Relaxed point defects in AgSnCuCdSe4 (I-4)

Each is one defect in a periodic cell, named by the atoms that it adds and removes. Nearby atoms may have rearranged, and its site needn't be the most stable one. Unless it was free, the lattice is the bulk crystal's, which may come from another functional.

Cd in place of one Se atom (Ag6Cd7Cu6Se23Sn6, charge +2), relaxed in r2SCAN:
48
Lattice="3.0057 -9.0171 -5.8055 3.0057 9.0171 -5.8055 9.0171 -3.0057 5.8055" pbc="T T T"
Cu 6.047 -3.035 -8.719
Cd 9.209 -0.182 -8.509
Cu 5.639 3.313 -8.361
Se 4.635 1.472 -7.375
Se 4.703 -4.455 -7.339
Se 7.332 -1.554 -7.341
Ag 3.102 -2.967 -5.891
Ag 9.035 -2.978 -5.87
Sn 5.942 -6.102 -5.774
Ag 3.038 2.983 -5.847
Sn 6.027 6.015 -5.761
Sn 6.041 0.017 -5.733
Se 7.572 -4.646 -4.382
Se 4.444 -1.362 -4.28
Se 10.442 -1.337 -4.312
Se 7.619 1.395 -4.264
Se 4.446 4.621 -4.296
Se 13.596 -4.687 -4.241
Cd 3.938 -7.476 -4.074
Cu 8.981 -5.971 -3.002
Cd 11.912 -3.069 -2.952
Cd 6.063 -3.01 -2.94
Cu 3.04 0.017 -2.918
Cu 9.026 0.002 -2.899
Cd 6.032 3.024 -2.855
Se 10.45 -10.516 -1.542
Se 7.699 -7.407 -1.524
Se 4.405 -4.568 -1.493
Se 10.355 -4.632 -1.523
Se 1.702 -1.405 -1.499
Se 7.677 -1.437 -1.537
Se 4.359 1.436 -1.522
Se 10.422 1.428 -1.55
Se 7.705 4.606 -1.517
Ag 11.79 5.775 -0.205
Ag 6.041 0.029 -0.075
Sn 9.041 -9.012 0.013
Ag 6.052 -6.019 0.024
Sn 9.048 -2.998 -0.022
Sn 9.034 2.974 -0.036
Se 10.658 -7.591 1.461
Se 7.471 -4.35 1.507
Se 4.658 -1.642 1.496
Se 10.645 -1.649 1.483
Se 7.445 1.655 1.484
Cd 9.094 0.054 2.812
Cd 9.041 -5.968 2.906
Cu 6.088 -2.99 2.921

Cd in place of one Se atom (Ag6Cd7Cu6Se23Sn6, charge +1, atomic moments summing to 0.7 μB), relaxed in r2SCAN:
48
Lattice="3.0057 -9.0171 -5.8055 3.0057 9.0171 -5.8055 9.0171 -3.0057 5.8055" pbc="T T T"
Cu 6.046 -2.994 -8.75
Cd 9.088 -0.138 -8.572
Cu 5.635 3.279 -8.366
Se 4.717 -4.422 -7.378
Se 7.346 -1.619 -7.279
Se 4.595 1.48 -7.306
Ag 3.121 -2.985 -5.903
Ag 9.07 -3.014 -5.826
Ag 3.006 3.009 -5.804
Sn 5.889 -6.108 -5.75
Sn 6.041 -0.012 -5.744
Se 7.593 -4.652 -4.377
Se 13.57 -4.673 -4.278
Se 4.448 -1.373 -4.275
Se 10.453 -1.34 -4.3
Se 7.619 1.387 -4.283
Se 4.453 4.652 -4.303
Cd 3.953 -7.597 -4.014
Cu 8.992 -5.972 -2.974
Cd 6.084 -3.027 -2.963
Cd 11.931 -3.063 -2.935
Cu 3.089 0.05 -2.907
Cu 9.021 0.001 -2.899
Cd 6.035 3.031 -2.878
Se 7.692 -7.441 -1.552
Se 10.418 1.438 -1.553
Se 10.453 -10.503 -1.547
Se 4.403 -4.569 -1.511
Se 10.363 -4.627 -1.509
Se 1.727 -1.387 -1.518
Se 7.672 -1.439 -1.53
Se 4.397 1.484 -1.526
Se 7.717 4.611 -1.542
Ag 11.809 5.782 -0.223
Ag 6.016 0.017 -0.073
Sn 9.038 -9.006 0.007
Ag 6.061 -6.029 -0.004
Sn 3.035 -2.993 0.026
Sn 9.055 -2.993 -0.02
Sn 9.006 2.97 -0.036
Se 10.664 -7.6 1.463
Se 7.472 -4.355 1.499
Se 10.628 -1.653 1.514
Se 4.634 -1.628 1.51
Se 7.426 1.648 1.48
Cd 9.099 0.089 2.829
Cd 9.058 -5.964 2.906
Cu 6.096 -2.97 2.904

Cd in place of one Ag atom (Ag5Cd7Cu6Se24Sn6, charge +1), loosely relaxed in r2SCAN:
48
Lattice="3.0057 -9.0171 -5.8055 3.0057 9.0171 -5.8055 9.0171 -3.0057 5.8055" pbc="T T T"
Cu 6.011 -3.004 -8.713
Cd 9.035 -0.037 -8.669
Cu 5.999 3.003 -8.712
Se 4.642 -4.425 -7.326
Se 7.354 -1.578 -7.319
Se 4.653 1.584 -7.321
Sn 6.037 -5.996 -5.846
Ag 3.008 -2.991 -5.801
Ag 8.991 -3.015 -5.789
Sn 6.004 0.005 -5.8
Sn 12.007 0.01 -5.783
Ag 3.002 3.001 -5.791
Ag 9.004 3.007 -5.814
Sn 6.025 5.984 -5.775
Se 4.449 -7.379 -4.29
Se 7.571 -4.663 -4.277
Se 13.586 -4.631 -4.287
Se 4.427 -1.358 -4.286
Se 10.431 -1.365 -4.295
Se 7.593 1.36 -4.295
Se 4.423 4.652 -4.285
Cu 9.012 -6.012 -2.906
Cd 6.011 -2.99 -2.9
Cd 11.991 -2.971 -2.861
Cu 3.003 0.005 -2.906
Cu 9.014 -0.001 -2.907
Cd 6.015 2.999 -2.915
Cd 11.99 2.983 -2.938
Cu 9.012 6.003 -2.898
Se 10.392 -10.579 -1.529
Se 7.665 -7.446 -1.521
Se 4.354 -4.573 -1.53
Se 10.371 -4.59 -1.521
Se 1.635 -1.444 -1.52
Se 7.66 -1.426 -1.521
Se 4.37 1.416 -1.526
Se 10.379 1.42 -1.521
Se 7.64 4.597 -1.519
Sn 9.01 -3.01 -0.009
Ag 6.032 0.007 0.004
Sn 9.003 2.999 -0.043
Se 10.604 -7.656 1.51
Se 7.428 -4.365 1.51
Se 10.591 -1.658 1.513
Se 4.594 -1.641 1.512
Se 7.448 1.665 1.513
Cd 9.05 0.027 2.856
Cd 9.018 -2.999 5.8

Cd in place of one Cu atom (Ag6Cd7Cu5Se24Sn6, charge +1), relaxed in r2SCAN:
48
Lattice="3.0057 -9.0171 -5.8055 3.0057 9.0171 -5.8055 9.0171 -3.0057 5.8055" pbc="T T T"
Cu 6.006 -3.009 -8.714
Cd 9.054 -0.053 -8.665
Cd 6.003 3.001 -8.71
Se 4.652 -4.44 -7.34
Se 7.36 -1.589 -7.327
Se 4.497 1.468 -7.191
Sn 6.072 -5.984 -5.861
Ag 3.078 -2.937 -5.863
Ag 9.012 -3.015 -5.798
Sn 6.035 -0.044 -5.77
Sn 11.982 -0.038 -5.849
Sn 5.991 6.054 -5.764
Ag 9.09 2.949 -5.725
Se 4.535 -7.515 -4.436
Se 7.592 -4.658 -4.278
Se 13.596 -4.665 -4.292
Se 4.443 -1.371 -4.262
Se 10.431 -1.356 -4.291
Se 7.591 1.355 -4.279
Se 4.442 4.659 -4.279
Cd 11.965 -3.066 -2.96
Cu 9.013 -6.019 -2.902
Cd 6.08 -2.954 -2.923
Cu 3.011 -0.001 -2.903
Cu 9.015 -0.001 -2.899
Cd 6.028 3.017 -2.905
Cd 11.966 3.048 -2.858
Cu 9.007 6.009 -2.903
Se 10.366 -10.59 -1.538
Se 7.641 -7.441 -1.534
Se 10.353 -4.592 -1.519
Se 1.663 -1.442 -1.54
Se 7.676 -1.404 -1.493
Se 4.389 1.425 -1.547
Se 10.367 1.429 -1.52
Se 7.655 4.593 -1.517
Se 4.509 -4.485 -1.386
Ag 11.951 5.943 -0.072
Sn 9.026 -3.004 0.006
Ag 6.013 0.016 0.007
Sn 8.998 3.004 -0.005
Ag 11.944 0.061 0.088
Se 10.482 -7.518 1.377
Se 7.437 -4.342 1.525
Se 10.586 -1.658 1.543
Se 4.601 -1.639 1.515
Se 7.433 1.651 1.522
Cd 9.008 0.004 2.89

Cd in place of one Sn atom (Ag6Cd7Cu6Se24Sn5, charge -2), loosely relaxed in r2SCAN:
48
Lattice="3.0057 -9.0171 -5.8055 3.0057 9.0171 -5.8055 9.0171 -3.0057 5.8055" pbc="T T T"
Ag 5.979 0.018 -11.542
Cu 6.032 -3.018 -8.712
Cd 8.977 -0.072 -8.689
Se 7.402 -1.621 -7.373
Se 4.63 1.62 -7.386
Se 4.652 -4.44 -7.329
Sn 6.02 -6.02 -5.809
Ag 3.035 -2.955 -5.807
Ag 8.956 -2.998 -5.818
Cd 6.014 -0.001 -5.812
Sn 11.98 0.001 -5.811
Ag 3.063 2.944 -5.805
Ag 9.012 2.975 -5.76
Sn 6.021 5.967 -5.803
Se 4.442 -7.345 -4.273
Se 7.57 -4.651 -4.27
Se 10.405 -1.353 -4.304
Se 4.453 4.617 -4.283
Se 13.577 -4.661 -4.245
Se 4.384 -1.386 -4.247
Se 7.638 1.38 -4.249
Cu 2.949 -5.979 -2.944
Cu 9.017 -6.014 -2.909
Cd 5.939 -2.966 -2.937
Cd 12.045 -2.919 -2.877
Cu 2.982 -0.059 -2.868
Cu 9.032 0.041 -2.876
Cd 6.088 2.965 -2.944
Cd 12.028 2.99 -2.886
Se 7.642 -7.453 -1.553
Se 10.374 -10.581 -1.513
Se 4.366 -4.615 -1.524
Se 10.379 -4.563 -1.545
Se 7.681 -1.446 -1.538
Se 4.348 1.436 -1.547
Se 10.416 1.425 -1.461
Se 7.656 4.601 -1.493
Se 1.601 -1.447 -1.444
Sn 9.03 -3.005 -0.003
Ag 6.029 0.015 -0.05
Sn 9.038 3.027 -0.007
Se 10.567 -7.614 1.444
Se 7.458 -4.368 1.521
Se 10.593 -1.658 1.543
Se 4.607 -1.644 1.471
Se 7.45 1.649 1.5
Cu 6.008 -3.005 2.9
Cd 9.024 0.006 2.901

Cd in place of one Sn atom (Ag6Cd7Cu6Se24Sn5, charge -1, atomic moments summing to 0.8 μB), loosely relaxed in r2SCAN:
48
Lattice="3.0057 -9.0171 -5.8055 3.0057 9.0171 -5.8055 9.0171 -3.0057 5.8055" pbc="T T T"
Cu 6.051 -3.022 -8.725
Cd 8.98 -0.063 -8.69
Se 7.39 -1.612 -7.378
Se 4.644 1.614 -7.379
Se 4.657 -4.435 -7.332
Sn 6.018 -6.012 -5.805
Ag 3.037 -2.955 -5.823
Ag 8.956 -2.999 -5.839
Cd 6.016 -0.006 -5.776
Sn 11.987 0.004 -5.817
Ag 3.048 2.944 -5.823
Ag 9.01 2.977 -5.783
Sn 6.025 5.98 -5.792
Ag 14.995 -2.988 -5.744
Se 4.437 -7.341 -4.276
Se 7.573 -4.637 -4.272
Se 10.405 -1.36 -4.314
Se 4.455 4.601 -4.287
Se 13.583 -4.663 -4.248
Se 4.374 -1.393 -4.242
Se 7.652 1.393 -4.243
Cu 2.933 -5.985 -2.949
Cu 9.014 -6.01 -2.916
Cd 5.932 -2.973 -2.919
Cd 12.045 -2.925 -2.867
Cu 2.978 -0.06 -2.866
Cu 9.04 0.032 -2.888
Cd 6.09 2.961 -2.914
Cd 12.033 2.999 -2.889
Se 7.645 -7.447 -1.553
Se 10.375 -10.583 -1.511
Se 4.352 -4.616 -1.516
Se 10.376 -4.565 -1.546
Se 7.681 -1.448 -1.537
Se 4.343 1.437 -1.539
Se 10.412 1.427 -1.474
Se 7.665 4.604 -1.49
Se 1.603 -1.445 -1.44
Ag 6.025 0.008 -0.057
Sn 9.031 -3.009 0.004
Sn 9.028 3.019 0.007
Se 10.574 -7.611 1.443
Se 7.453 -4.369 1.518
Se 10.604 -1.655 1.539
Se 4.608 -1.64 1.483
Se 7.442 1.641 1.5
Cu 6.01 -3.006 2.898
Cd 9.021 0.007 2.909

Sn in place of one Se atom (Ag6Cd6Cu6Se23Sn7, charge -2), loosely relaxed in r2SCAN:
48
Lattice="3.0057 -9.0171 -5.8055 3.0057 9.0171 -5.8055 9.0171 -3.0057 5.8055" pbc="T T T"
Cu 6.092 -2.907 -8.738
Cu 5.607 3 -8.611
Se 4.757 -4.385 -7.392
Se 7.439 -1.578 -7.278
Se 4.466 1.53 -7.126
Sn 5.903 -6.123 -5.752
Ag 3.117 -3.054 -5.826
Ag 9.097 -2.966 -5.768
Sn 6.052 -0.033 -5.794
Ag 2.949 3.177 -5.64
Se 7.669 -4.687 -4.407
Se 13.587 -4.626 -4.297
Se 4.476 -1.382 -4.255
Se 10.495 -1.325 -4.253
Se 7.597 1.382 -4.277
Se 4.53 4.77 -4.316
Sn 4.116 -7.473 -4.142
Cd 6.052 -9.01 -3.104
Cd 6.046 -3.17 -2.993
Cu 8.986 -6.033 -2.901
Cd 11.997 -3.037 -2.876
Cu 3.054 0.04 -2.919
Cu 9.001 -0.002 -2.88
Cd 6.016 3.081 -2.927
Se 4.345 -4.825 -1.759
Se 7.625 -1.491 -1.565
Se 4.421 1.492 -1.575
Se 10.431 -10.524 -1.514
Se 7.636 -7.477 -1.542
Se 10.371 -4.63 -1.491
Se 1.689 -1.38 -1.534
Se 10.368 1.453 -1.509
Se 7.706 4.593 -1.504
Ag 5.984 -6.035 -0.084
Sn 3.247 -3.009 -0.098
Ag 11.957 5.91 -0.13
Sn 9.032 -8.954 -0.001
Sn 9.015 -3.011 -0.014
Ag 5.955 -0.021 -0.049
Sn 8.987 2.985 0.046
Se 10.518 -7.518 1.538
Se 7.414 -4.394 1.451
Se 10.566 -1.644 1.52
Se 7.402 1.596 1.519
Se 4.751 -1.672 1.61
Cd 9.078 0.079 2.934
Cd 8.987 -5.901 2.974
Cu 6.144 -3.048 2.984

Sn in place of one Se atom (Ag6Cd6Cu6Se23Sn7, charge -1, atomic moments summing to 0.6 μB), loosely relaxed in r2SCAN:
48
Lattice="3.0057 -9.0171 -5.8055 3.0057 9.0171 -5.8055 9.0171 -3.0057 5.8055" pbc="T T T"
Cu 6.062 -2.924 -8.753
Cu 5.68 3.076 -8.499
Se 4.74 -4.396 -7.404
Se 7.415 -1.644 -7.239
Se 4.52 1.495 -7.176
Ag 3.111 -3.034 -5.852
Sn 5.891 -6.11 -5.755
Sn 6.055 -0.05 -5.77
Ag 9.144 -3.01 -5.746
Ag 2.965 3.102 -5.701
Se 7.648 -4.684 -4.393
Se 13.598 -4.634 -4.34
Se 4.468 -1.394 -4.255
Se 10.506 -1.321 -4.259
Se 7.598 1.375 -4.277
Se 4.491 4.725 -4.316
Sn 4.108 -7.516 -4.137
Cd 6.072 -3.127 -2.987
Cd 6.006 -8.981 -2.9
Cu 8.989 -6.03 -2.917
Cd 12 -3.063 -2.915
Cu 3.059 0.013 -2.902
Cu 9.007 0.003 -2.882
Cd 6.011 3.055 -2.912
Se 10.37 -10.53 -1.617
Se 4.36 -4.665 -1.587
Se 7.645 -1.476 -1.553
Se 4.396 1.491 -1.56
Se 7.701 -7.473 -1.491
Se 10.38 -4.631 -1.509
Se 1.676 -1.387 -1.516
Se 10.393 1.447 -1.531
Se 7.708 4.59 -1.541
Ag 5.988 -0.002 -0.065
Sn 9.086 -8.993 0.014
Ag 6.015 -6.043 -0.04
Sn 3.102 -2.983 -0.037
Sn 9.041 -3.01 -0.025
Sn 9 2.985 0.004
Se 10.601 -7.559 1.54
Se 7.44 -4.374 1.469
Se 10.595 -1.66 1.523
Se 4.629 -1.621 1.526
Se 7.412 1.62 1.496
Cd 9.017 -5.936 2.933
Cu 6.036 -3.007 2.855
Cd 9.079 0.074 2.895
Ag 8.903 -3.035 5.644

Sn in place of one Ag atom (Ag5Cd6Cu6Se24Sn7, charge +3), relaxed in r2SCAN:
48
Lattice="3.0057 -9.0171 -5.8055 3.0057 9.0171 -5.8055 9.0171 -3.0057 5.8055" pbc="T T T"
Cu 6.019 -2.982 -8.725
Cu 5.997 3.002 -8.706
Cd 9.047 -0.108 -8.588
Se 4.614 -4.385 -7.354
Se 7.327 -1.589 -7.272
Se 4.666 1.593 -7.298
Sn 6.079 -5.94 -5.938
Ag 8.955 -3.048 -5.769
Sn 5.989 0.014 -5.765
Ag 3.007 2.986 -5.783
Sn 11.967 0.035 -5.707
Sn 6.075 5.927 -5.702
Se 4.442 -7.377 -4.3
Se 13.588 -4.605 -4.288
Se 4.404 -1.369 -4.277
Se 10.39 -1.385 -4.291
Se 7.604 1.365 -4.306
Se 4.409 4.638 -4.272
Se 7.534 -4.689 -4.249
Cd 11.928 2.967 -2.996
Cu 9.004 -6.009 -2.905
Cd 6.021 -2.952 -2.897
Cu 3.011 0.007 -2.903
Cu 9.007 0 -2.91
Cd 6.029 2.985 -2.929
Cu 9.021 5.985 -2.909
Cd 11.951 -2.905 -2.785
Se 4.357 -4.559 -1.552
Se 10.42 -10.609 -1.526
Se 7.687 -7.463 -1.535
Se 10.372 -4.603 -1.533
Se 1.639 -1.434 -1.51
Se 7.663 -1.408 -1.516
Se 4.388 1.404 -1.53
Se 10.398 1.393 -1.524
Se 7.618 4.614 -1.519
Sn 8.966 2.966 -0.119
Ag 5.995 -6.021 -0.028
Ag 12.014 -5.98 0.007
Sn 9.011 -3.008 -0.039
Sn 0.015 -0.003 0.007
Ag 6.064 0.027 0.014
Se 10.619 -7.639 1.52
Se 7.419 -4.363 1.464
Se 10.603 -1.684 1.487
Se 4.629 -1.615 1.52
Se 7.463 1.692 1.529
Cd 9.114 0.041 2.769

Sn in place of one Ag atom (Ag5Cd6Cu6Se24Sn7, charge +1), loosely relaxed in r2SCAN:
48
Lattice="3.0057 -9.0171 -5.8055 3.0057 9.0171 -5.8055 9.0171 -3.0057 5.8055" pbc="T T T"
Cu 6.075 -3.025 -8.694
Cd 9.075 -0.028 -8.667
Cu 5.968 3.008 -8.723
Se 4.673 -4.411 -7.303
Se 7.375 -1.552 -7.34
Se 4.65 1.573 -7.335
Sn 6.085 -5.955 -5.819
Ag 3.025 -2.973 -5.803
Ag 9.029 -2.968 -5.828
Sn 6.015 0.006 -5.81
Ag 8.997 3.025 -5.754
Sn 6.073 5.913 -5.799
Se 7.633 -4.603 -4.29
Se 4.449 -1.347 -4.293
Se 10.437 -1.339 -4.302
Se 7.589 1.349 -4.284
Se 4.424 4.631 -4.309
Se 4.531 -7.31 -4.239
Se 13.455 -4.766 -4.156
Cu 9.011 -6.002 -2.908
Cd 6.016 -2.997 -2.904
Cu 3.031 0.043 -2.925
Cu 9.011 -0.005 -2.898
Cd 11.995 2.937 -2.926
Cd 6.01 2.992 -2.921
Cu 9.009 5.982 -2.887
Cd 11.946 -2.96 -2.841
Se 10.267 -10.41 -1.64
Se 1.774 -1.564 -1.622
Se 7.612 -7.37 -1.511
Se 4.401 -4.63 -1.546
Se 10.353 -4.591 -1.493
Se 7.658 -1.433 -1.514
Se 4.373 1.431 -1.512
Se 10.362 1.409 -1.5
Se 7.64 4.581 -1.52
Sn 8.953 -8.93 0.01
Sn 8.995 -3.012 0.011
Ag 5.991 -0.041 -0.013
Ag 12.01 -0.034 0.005
Sn 8.941 2.955 -0.02
Sn 11.979 5.983 -0.048
Se 10.609 -7.65 1.484
Se 4.58 -1.678 1.513
Se 10.575 -1.651 1.531
Se 7.376 1.619 1.504
Se 7.451 -4.373 1.558
Cd 9.078 0.091 2.841

Sn in place of one Ag atom (Ag5Cd6Cu6Se24Sn7, charge +2, atomic moments summing to 0.7 μB), loosely relaxed in r2SCAN:
48
Lattice="3.0057 -9.0171 -5.8055 3.0057 9.0171 -5.8055 9.0171 -3.0057 5.8055" pbc="T T T"
Cu 6.023 -3.003 -8.71
Cu 5.99 3.003 -8.721
Cd 9.053 -0.069 -8.634
Se 4.639 -4.412 -7.326
Se 7.35 -1.577 -7.31
Se 4.657 1.587 -7.323
Sn 6.081 -5.956 -5.869
Ag 3.01 -2.979 -5.805
Ag 8.995 -3.012 -5.796
Sn 6.004 0.009 -5.792
Sn 11.967 0.057 -5.758
Ag 3.001 2.985 -5.791
Ag 9.002 3.005 -5.799
Sn 6.073 5.924 -5.756
Se 4.493 -7.343 -4.268
Se 7.587 -4.643 -4.268
Se 4.425 -1.358 -4.288
Se 10.419 -1.361 -4.298
Se 7.597 1.359 -4.292
Se 4.415 4.642 -4.286
Se 13.525 -4.676 -4.235
Cd 11.964 2.955 -2.963
Cu 9.007 -6.004 -2.903
Cd 6.018 -2.97 -2.901
Cu 3.014 0.011 -2.905
Cu 9.013 -0.002 -2.906
Cd 6.018 2.992 -2.918
Cu 9.015 5.998 -2.893
Cd 11.953 -2.936 -2.82
Se 10.343 -10.508 -1.573
Se 1.702 -1.511 -1.561
Se 7.649 -7.421 -1.527
Se 4.38 -4.597 -1.549
Se 10.364 -4.596 -1.514
Se 7.662 -1.417 -1.516
Se 4.376 1.415 -1.52
Se 10.379 1.405 -1.513
Se 7.635 4.599 -1.517
Sn 8.958 2.963 -0.063
Sn 9.003 -3.009 -0.009
Ag 6.032 0 0.001
Se 10.612 -7.648 1.499
Se 7.428 -4.366 1.516
Se 10.592 -1.668 1.514
Se 4.601 -1.645 1.512
Se 7.423 1.657 1.52
Cd 9.087 0.057 2.807
Sn 9.011 -3.014 5.785

Sn in place of one Cu atom (Ag6Cd6Cu5Se24Sn7, charge +3), relaxed in r2SCAN:
48
Lattice="3.0057 -9.0171 -5.8055 3.0057 9.0171 -5.8055 9.0171 -3.0057 5.8055" pbc="T T T"
Cu 5.992 -3.015 -8.714
Sn 6.007 2.993 -8.71
Cd 9.113 -0.11 -8.596
Se 4.62 -4.426 -7.355
Se 7.359 -1.611 -7.327
Se 4.51 1.502 -7.213
Sn 6.093 -5.903 -5.9
Ag 3.103 -2.921 -5.851
Sn 11.963 -0.146 -5.892
Ag 9.018 -3.02 -5.789
Sn 6.126 -0.052 -5.727
Ag 9.105 2.917 -5.744
Sn 5.903 6.074 -5.705
Se 4.512 -7.497 -4.404
Se 7.616 -4.672 -4.262
Se 13.6 -4.669 -4.296
Se 4.435 -1.32 -4.277
Se 10.396 -1.337 -4.268
Se 7.605 1.398 -4.247
Se 4.411 4.622 -4.243
Cd 11.904 -3.115 -3.032
Cd 6.122 -2.912 -3.007
Cu 9.045 -6.027 -2.9
Cu 3.006 0.021 -2.903
Cu 8.989 0.022 -2.86
Cu 9.008 5.998 -2.907
Cd 6.02 3.011 -2.839
Cd 11.913 3.119 -2.804
Se 10.409 -10.619 -1.589
Se 7.699 -7.448 -1.518
Se 10.367 -4.617 -1.497
Se 1.665 -1.411 -1.534
Se 7.657 -1.405 -1.49
Se 4.352 1.414 -1.504
Se 10.366 1.44 -1.517
Se 7.655 4.603 -1.504
Se 4.483 -4.508 -1.414
Ag 11.933 5.936 -0.073
Sn 9.019 -3.005 -0.017
Ag 6.021 0.028 0.011
Sn 8.995 3.012 -0.008
Ag 11.915 0.078 0.087
Se 10.516 -7.549 1.399
Se 7.413 -4.345 1.481
Se 4.615 -1.655 1.486
Se 10.605 -1.674 1.504
Se 7.439 1.651 1.503
Cd 9.03 0.003 2.822

Sn in place of one Cu atom (Ag6Cd6Cu5Se24Sn7, charge +1), relaxed in r2SCAN:
48
Lattice="3.0057 -9.0171 -5.8055 3.0057 9.0171 -5.8055 9.0171 -3.0057 5.8055" pbc="T T T"
Sn 5.916 2.999 -8.751
Cu 5.999 -3.013 -8.713
Cd 9.005 -0.078 -8.664
Se 4.669 -4.47 -7.353
Se 7.35 -1.617 -7.31
Se 4.387 1.303 -7.047
Sn 6.143 -5.999 -5.915
Ag 3.162 -2.886 -5.916
Sn 11.912 0.015 -5.895
Ag 9.039 -3.006 -5.795
Sn 6.026 -0.13 -5.697
Ag 9.11 2.931 -5.698
Se 4.626 -7.578 -4.563
Se 7.612 -4.656 -4.296
Se 13.596 -4.666 -4.292
Se 10.44 -1.34 -4.291
Se 7.596 1.326 -4.288
Se 4.455 4.68 -4.279
Se 4.449 -1.444 -4.171
Cd 11.923 -3.102 -2.975
Cu 9.001 -6.028 -2.911
Cd 6.147 -2.977 -2.868
Cu 3.024 0.005 -2.892
Cu 9.026 0.002 -2.895
Cd 6.071 3.035 -2.95
Cu 9.005 6.021 -2.888
Cd 11.927 3.092 -2.836
Se 7.563 -7.423 -1.595
Se 4.462 1.422 -1.599
Se 10.341 -10.555 -1.525
Se 10.332 -4.609 -1.521
Se 1.665 -1.437 -1.541
Se 7.721 -1.4 -1.467
Se 10.377 1.428 -1.51
Se 7.668 4.589 -1.515
Se 4.557 -4.433 -1.301
Ag 11.915 5.933 -0.095
Sn 9.049 -3.012 0.028
Ag 6.023 0.001 0.001
Sn 9.001 2.996 0
Sn 3 -2.907 0.075
Ag 11.948 0.077 0.103
Se 10.349 -7.328 1.209
Se 7.421 -4.312 1.53
Se 4.615 -1.605 1.548
Se 7.432 1.648 1.523
Se 10.591 -1.657 1.571
Cd 8.996 -0.002 2.891

Sn in place of one Cu atom (Ag6Cd6Cu5Se24Sn7, charge +2, atomic moments summing to 0.7 μB), relaxed in r2SCAN:
48
Lattice="3.0057 -9.0171 -5.8055 3.0057 9.0171 -5.8055 9.0171 -3.0057 5.8055" pbc="T T T"
Cu 5.995 -3.012 -8.717
Sn 5.989 2.992 -8.716
Cd 9.06 -0.089 -8.627
Se 4.646 -4.447 -7.351
Se 7.348 -1.607 -7.32
Se 4.447 1.416 -7.138
Sn 6.114 -5.959 -5.906
Ag 3.118 -2.921 -5.872
Sn 11.939 -0.068 -5.892
Ag 9.016 -3.011 -5.788
Sn 6.067 -0.083 -5.719
Ag 9.1 2.927 -5.731
Sn 5.955 6.095 -5.721
Se 4.572 -7.549 -4.487
Se 7.604 -4.666 -4.275
Se 13.594 -4.661 -4.29
Se 10.419 -1.341 -4.28
Se 7.597 1.364 -4.271
Se 4.436 4.655 -4.264
Se 4.438 -1.383 -4.23
Cd 11.916 -3.101 -2.994
Cu 9.022 -6.029 -2.906
Cd 6.126 -2.941 -2.936
Cu 3.014 0.013 -2.898
Cu 9.009 0.015 -2.884
Cd 6.044 3.028 -2.895
Cu 9.013 6.007 -2.899
Cd 11.933 3.092 -2.834
Se 10.376 -10.586 -1.554
Se 7.633 -7.436 -1.551
Se 4.409 1.418 -1.556
Se 10.351 -4.618 -1.507
Se 1.663 -1.427 -1.543
Se 7.691 -1.399 -1.485
Se 10.374 1.439 -1.519
Se 7.659 4.605 -1.508
Se 4.523 -4.453 -1.35
Ag 11.925 5.932 -0.085
Sn 9.033 -3.008 0.003
Ag 6.022 0.012 0.004
Sn 8.998 3.007 -0.006
Ag 11.93 0.084 0.093
Se 10.446 -7.476 1.326
Se 7.421 -4.338 1.506
Se 10.6 -1.665 1.534
Se 4.617 -1.628 1.523
Se 7.435 1.65 1.513
Cd 9.014 0.002 2.859

Sn in place of one Cd atom (Ag6Cd5Cu6Se24Sn7, charge +2), loosely relaxed in r2SCAN:
48
Lattice="3.0057 -9.0171 -5.8055 3.0057 9.0171 -5.8055 9.0171 -3.0057 5.8055" pbc="T T T"
Cu 5.996 -3.003 -8.678
Se 4.624 -4.452 -7.343
Se 7.386 -1.565 -7.332
Se 4.648 1.587 -7.344
Sn 5.942 -0.043 -5.852
Sn 5.972 -5.946 -5.768
Ag 8.999 -3.015 -5.811
Ag 15.017 -2.988 -5.791
Sn 12.002 0.007 -5.806
Ag 3.009 2.981 -5.798
Se 4.431 -7.366 -4.3
Se 7.611 -4.654 -4.289
Se 13.613 -4.656 -4.294
Se 4.432 -1.379 -4.274
Se 10.408 -1.361 -4.311
Se 7.558 1.388 -4.277
Se 4.472 4.63 -4.254
Cd 6.015 -8.986 -2.908
Cu 3.002 -6.007 -2.917
Cu 9.007 -6.014 -2.877
Cd 6.044 -3.009 -2.894
Cd 11.994 -3 -2.904
Cu 3.01 -0.002 -2.9
Cu 9.024 0.006 -2.901
Sn 6.015 2.995 -2.904
Cu 8.99 6.017 -2.915
Se 10.327 -10.629 -1.493
Se 7.636 -7.431 -1.505
Se 4.379 -4.597 -1.534
Se 10.377 -4.586 -1.517
Se 1.654 -1.403 -1.498
Se 7.664 -1.423 -1.512
Se 10.419 1.427 -1.537
Se 4.398 1.462 -1.542
Se 7.635 4.536 -1.546
Sn 3.08 -2.98 -0.053
Ag 6.028 -5.983 0.009
Ag 12.018 -6.015 -0.001
Sn 9.027 -3.011 -0.002
Ag 6.045 0.001 0.008
Sn 9.061 2.921 0.041
Se 10.594 -7.669 1.502
Se 7.442 -4.354 1.527
Se 4.584 -1.62 1.513
Se 10.592 -1.643 1.527
Se 7.423 1.643 1.542
Cd 9.055 -5.99 2.868
Cd 8.974 -0.054 2.918
